Relaxed crystal structures

NbSn (Cmcm), relaxed in r2SCAN:
{"group": "Cmcm", "cell": {"a": 3.078, "b": 10.558, "c": 5}, "sites": [["Nb", "4c", 0, 0.1321, 0.25], ["Sn", "4c", 0, 0.3981, 0.25]]}

TaSi2 (P6222), no spin, relaxed in r2SCAN:
{"group": "P6_222", "cell": {"a": 4.777, "c": 6.556}, "sites": [["Ta", "3d", 0.5, 0, 0.5], ["Si", "6j", 0.1583, 0.3166, 0.5]]}

TaSi (Cmcm), no spin, relaxed in r2SCAN:
{"group": "Cmcm", "cell": {"a": 3.464, "b": 9.274, "c": 3.761}, "sites": [["Ta", "4c", 0, 0.1429, 0.25], ["Si", "4c", 0, 0.4212, 0.25]]}
